Relaxed structures: Nb6MnRh

One point defect at a time was put into Nb6MnRh: Mn-on-Nb antisite; Rh-on-Nb antisite; Rh vacancy. The perfect cell has 32 atoms. Its lattice was held, and the atoms relaxed.

Nb6MnRh (Pm-3), relaxed in r2SCAN:
{"group": "Pm-3", "cell": {"a": 5.11}, "sites": [["Mn", "1a", 0, 0, 0], ["Nb", "6g", 0, 0.2467, 0.5], ["Rh", "1b", 0.5, 0.5, 0.5]]}

Nb6MnRh (Pm-3), relaxed in PBEsol:
{"group": "Pm-3", "cell": {"a": 5.071}, "sites": [["Mn", "1a", 0, 0, 0], ["Nb", "6g", 0, 0.2467, 0.5], ["Rh", "1b", 0.5, 0.5, 0.5]]}

Nb6MnRh (Pm-3), relaxed in r2SCAN+rVV10:
{"group": "Pm-3", "cell": {"a": 5.097}, "sites": [["Mn", "1a", 0, 0, 0], ["Nb", "6g", 0, 0.2467, 0.5], ["Rh", "1b", 0.5, 0.5, 0.5]]}

A neutral Mn-on-Nb antisite in Nb6MnRh (Pm-3), 32-atom cell, spin-polarized, relaxed in r2SCAN:
{"group": "Imm2", "cell": {"a": 10.219, "b": 10.219, "c": 10.219}, "sites": [["Mn", "2b", 0, 0.5, 0.126], ["Mn", "4c", 0.2494, 0.5, 0.2522], ["Mn", "4c", 0.2497, 0.5, 0.7505], ["Nb", "2a", 0, 0, 0.1253], ["Nb", "2a", 0, 0, 0.3757], ["Nb", "2a", 0, 0, 0.6247], ["Nb", "2a", 0, 0, 0.876], ["Nb", "2b", 0, 0.5, 0.3733], ["Nb", "2b", 0, 0.5, 0.6246], ["Nb", "2b", 0, 0.5, 0.8777], ["Nb", "8e", 0.1244, 0.2526, 0.2488], ["Nb", "8e", 0.1253, 0.2508, 0.7486], ["Nb", "8e", 0.2472, 0.3752, 0.0006], ["Nb", "8e", 0.249, 0.374, 0.5008], ["Rh", "4d", 0, 0.2494, 0.4986], ["Rh", "4d", 0, 0.2512, 0.9993]]}

A neutral Mn-on-Nb antisite in Nb6MnRh (Pm-3), 32-atom cell, spin-polarized, relaxed in PBEsol (doubtful):
{"group": "Imm2", "cell": {"a": 10.142, "b": 10.142, "c": 10.142}, "sites": [["Mn", "2a", 0, 0, 0.1263], ["Mn", "4c", 0.247, 0, 0.2514], ["Mn", "4c", 0.2475, 0, 0.7504], ["Nb", "2a", 0, 0, 0.3625], ["Nb", "2a", 0, 0, 0.6261], ["Nb", "2a", 0, 0, 0.883], ["Nb", "2b", 0, 0.5, 0.127], ["Nb", "2b", 0, 0.5, 0.3738], ["Nb", "2b", 0, 0.5, 0.6264], ["Nb", "2b", 0, 0.5, 0.8741], ["Nb", "8e", 0.1262, 0.2468, 0.249], ["Nb", "8e", 0.1265, 0.2482, 0.7497], ["Nb", "8e", 0.247, 0.1232, 0.0007], ["Nb", "8e", 0.2484, 0.1233, 0.4999], ["Rh", "4d", 0, 0.2485, 0.0005], ["Rh", "4d", 0, 0.2498, 0.4995]]}

A neutral Mn-on-Nb antisite in Nb6MnRh (Pm-3), 32-atom cell, spin-polarized, relaxed in r2SCAN+rVV10:
{"group": "Imm2", "cell": {"a": 10.193, "b": 10.193, "c": 10.193}, "sites": [["Mn", "2a", 0, 0, 0.1259], ["Mn", "4c", 0.2493, 0, 0.2521], ["Mn", "4c", 0.2497, 0, 0.7505], ["Nb", "2a", 0, 0, 0.3727], ["Nb", "2a", 0, 0, 0.6246], ["Nb", "2a", 0, 0, 0.878], ["Nb", "2b", 0, 0.5, 0.1253], ["Nb", "2b", 0, 0.5, 0.3756], ["Nb", "2b", 0, 0.5, 0.6248], ["Nb", "2b", 0, 0.5, 0.8759], ["Nb", "8e", 0.1245, 0.2473, 0.2488], ["Nb", "8e", 0.1254, 0.2491, 0.7487], ["Nb", "8e", 0.2472, 0.1248, 0.0007], ["Nb", "8e", 0.249, 0.126, 0.5008], ["Rh", "4d", 0, 0.2487, 0.9994], ["Rh", "4d", 0, 0.2506, 0.4986]]}

A neutral Rh-on-Nb antisite in Nb6MnRh (Pm-3), 32-atom cell, spin-polarized, relaxed in r2SCAN:
{"group": "Imm2", "cell": {"a": 10.219, "b": 10.219, "c": 10.219}, "sites": [["Mn", "4c", 0.249, 0, 0.7507], ["Mn", "4c", 0.2493, 0.5, 0.7524], ["Nb", "2a", 0, 0, 0.3742], ["Nb", "2a", 0, 0, 0.6259], ["Nb", "2a", 0, 0, 0.8822], ["Nb", "2b", 0, 0.5, 0.1255], ["Nb", "2b", 0, 0.5, 0.3755], ["Nb", "2b", 0, 0.5, 0.6236], ["Nb", "2b", 0, 0.5, 0.8752], ["Nb", "8e", 0.1244, 0.2476, 0.2485], ["Nb", "8e", 0.1256, 0.2483, 0.7485], ["Nb", "8e", 0.2473, 0.1248, 0.9999], ["Nb", "8e", 0.2481, 0.1257, 0.5003], ["Rh", "2a", 0, 0, 0.1294], ["Rh", "4d", 0, 0.2504, 0.4987], ["Rh", "4d", 0, 0.2506, 0.9979]]}

A neutral Rh-on-Nb antisite in Nb6MnRh (Pm-3), 32-atom cell, spin-polarized, relaxed in PBEsol (doubtful):
{"group": "Imm2", "cell": {"a": 10.142, "b": 10.142, "c": 10.142}, "sites": [["Mn", "4c", 0.2471, 0, 0.7512], ["Mn", "4c", 0.2487, 0, 0.2541], ["Nb", "2a", 0, 0, 0.3693], ["Nb", "2a", 0, 0, 0.6272], ["Nb", "2a", 0, 0, 0.8788], ["Nb", "2b", 0, 0.5, 0.1276], ["Nb", "2b", 0, 0.5, 0.3741], ["Nb", "2b", 0, 0.5, 0.6257], ["Nb", "2b", 0, 0.5, 0.874], ["Nb", "8e", 0.1265, 0.2474, 0.249], ["Nb", "8e", 0.1268, 0.2489, 0.7493], ["Nb", "8e", 0.2472, 0.1237, 0.9994], ["Nb", "8e", 0.2484, 0.1232, 0.5001], ["Rh", "2a", 0, 0, 0.1263], ["Rh", "4d", 0, 0.2496, 0.4993], ["Rh", "4d", 0, 0.2511, 0.9983]]}

A neutral Rh-on-Nb antisite in Nb6MnRh (Pm-3), 32-atom cell, spin-polarized, relaxed in r2SCAN+rVV10:
{"group": "Imm2", "cell": {"a": 10.193, "b": 10.193, "c": 10.193}, "sites": [["Mn", "4c", 0.249, 0, 0.7507], ["Mn", "4c", 0.2493, 0.5, 0.7524], ["Nb", "2a", 0, 0, 0.374], ["Nb", "2a", 0, 0, 0.626], ["Nb", "2a", 0, 0, 0.882], ["Nb", "2b", 0, 0.5, 0.1255], ["Nb", "2b", 0, 0.5, 0.3754], ["Nb", "2b", 0, 0.5, 0.6236], ["Nb", "2b", 0, 0.5, 0.8752], ["Nb", "8e", 0.1245, 0.2475, 0.2486], ["Nb", "8e", 0.1256, 0.2483, 0.7486], ["Nb", "8e", 0.2473, 0.1248, 0.9999], ["Nb", "8e", 0.2482, 0.1257, 0.5004], ["Rh", "2a", 0, 0, 0.1293], ["Rh", "4d", 0, 0.2504, 0.4987], ["Rh", "4d", 0, 0.2506, 0.998]]}

A neutral Rh vacancy in Nb6MnRh (Pm-3), 32-atom cell, relaxed in r2SCAN:
{"group": "Im-3", "cell": {"a": 10.219}, "sites": [["Mn", "8c", 0.25, 0.25, 0.25], ["Nb", "24g", 0, 0.2513, 0.3734], ["Nb", "24g", 0, 0.2513, 0.1276], ["Rh", "6b", 0, 0, 0.5]]}

A neutral Rh vacancy in Nb6MnRh (Pm-3), 32-atom cell, relaxed in PBEsol:
{"group": "Im-3", "cell": {"a": 10.142}, "sites": [["Mn", "8c", 0.25, 0.25, 0.25], ["Nb", "24g", 0, 0.2506, 0.1273], ["Nb", "24g", 0, 0.2512, 0.3734], ["Rh", "6b", 0, 0, 0.5]]}

A neutral Rh vacancy in Nb6MnRh (Pm-3), 32-atom cell, relaxed in r2SCAN+rVV10:
{"group": "Im-3", "cell": {"a": 10.193}, "sites": [["Mn", "8c", 0.25, 0.25, 0.25], ["Nb", "24g", 0, 0.2511, 0.1275], ["Nb", "24g", 0, 0.2513, 0.3734], ["Rh", "6b", 0, 0, 0.5]]}
